Relaxed structures: TaPd2

In TaPd2, a fraction x of the Ta atoms was replaced by Nb. Every composition used one cell of 12 atoms with 4 of these sites, and the atoms and the lattice relaxed.

TaPd2 (Fmmm), relaxed in r2SCAN:
{"group": "Fmmm", "cell": {"a": 4.743, "b": 4.744, "c": 8.42}, "sites": [["Pd", "8i", 0, 0, 0.3374], ["Ta", "4a", 0, 0, 0]]}

TaPd2 (started in Fmmm), relaxed in PBEsol (doubtful: it relaxed to a cell whose proportions differ from the given one's by over 8%):
{"group": "I4/mmm", "cell": {"a": 3.337, "c": 8.368}, "sites": [["Pd", "4e", 0, 0, 0.337], ["Ta", "2a", 0, 0, 0]]}

TaPd2 (Fmmm), relaxed in HSE06:
{"group": "Fmmm", "cell": {"a": 4.738, "b": 4.741, "c": 8.395}, "sites": [["Pd", "8i", 0, 0, 0.3377], ["Ta", "4a", 0, 0, 0]]}

TaPd2 (Fmmm), relaxed in HISS:
{"group": "Fmmm", "cell": {"a": 4.725, "b": 4.727, "c": 8.388}, "sites": [["Pd", "8i", 0, 0, 0.3377], ["Ta", "4a", 0, 0, 0]]}

Ta3NbPd8 (Immm), relaxed in PBEsol (doubtful: it relaxed to a cell whose proportions differ from the given one's by over 8%):
{"group": "Immm", "cell": {"a": 4.72, "b": 8.369, "c": 9.441}, "sites": [["Nb", "2a", 0, 0, 0], ["Pd", "4g", 0, 0.337, 0], ["Pd", "4h", 0, 0.3368, 0.5], ["Pd", "8l", 0, 0.1633, 0.2508], ["Ta", "2c", 0, 0, 0.5], ["Ta", "4j", 0, 0.5, 0.25]]}

TaNbPd4 (Cmmm), relaxed in HSE06:
{"group": "Cmmm", "cell": {"a": 4.746, "b": 8.386, "c": 4.744}, "sites": [["Nb", "2a", 0, 0, 0], ["Pd", "4i", 0, 0.3376, 0], ["Pd", "4j", 0, 0.1628, 0.5], ["Ta", "2c", 0, 0.5, 0.5]]}

TaNbPd4 (Cmmm), relaxed in HISS:
{"group": "Cmmm", "cell": {"a": 4.734, "b": 8.376, "c": 4.732}, "sites": [["Nb", "2a", 0, 0, 0], ["Pd", "4i", 0, 0.3376, 0], ["Pd", "4j", 0, 0.1628, 0.5], ["Ta", "2c", 0, 0.5, 0.5]]}

TaNb3Pd8 (Immm), relaxed in PBEsol (doubtful: it relaxed to a cell whose proportions differ from the given one's by over 8%):
{"group": "Immm", "cell": {"a": 4.724, "b": 8.371, "c": 9.446}, "sites": [["Nb", "2d", 0, 0.5, 0], ["Nb", "4i", 0, 0, 0.2499], ["Pd", "4g", 0, 0.1635, 0], ["Pd", "4h", 0, 0.1639, 0.5], ["Pd", "8l", 0, 0.3365, 0.2508], ["Ta", "2b", 0, 0.5, 0.5]]}

NbPd2 (Fmmm), relaxed in r2SCAN:
{"group": "Fmmm", "cell": {"a": 4.761, "b": 4.762, "c": 8.418}, "sites": [["Nb", "4a", 0, 0, 0], ["Pd", "8i", 0, 0, 0.3366]]}

NbPd2 (Fmmm), relaxed in HSE06:
{"group": "Fmmm", "cell": {"a": 4.749, "b": 4.751, "c": 8.378}, "sites": [["Nb", "4a", 0, 0, 0], ["Pd", "8i", 0, 0, 0.3371]]}

NbPd2 (started in Fmmm), relaxed in HISS:
{"group": "I4/mmm", "cell": {"a": 3.351, "c": 8.367}, "sites": [["Nb", "2a", 0, 0, 0], ["Pd", "4e", 0, 0, 0.3371]]}
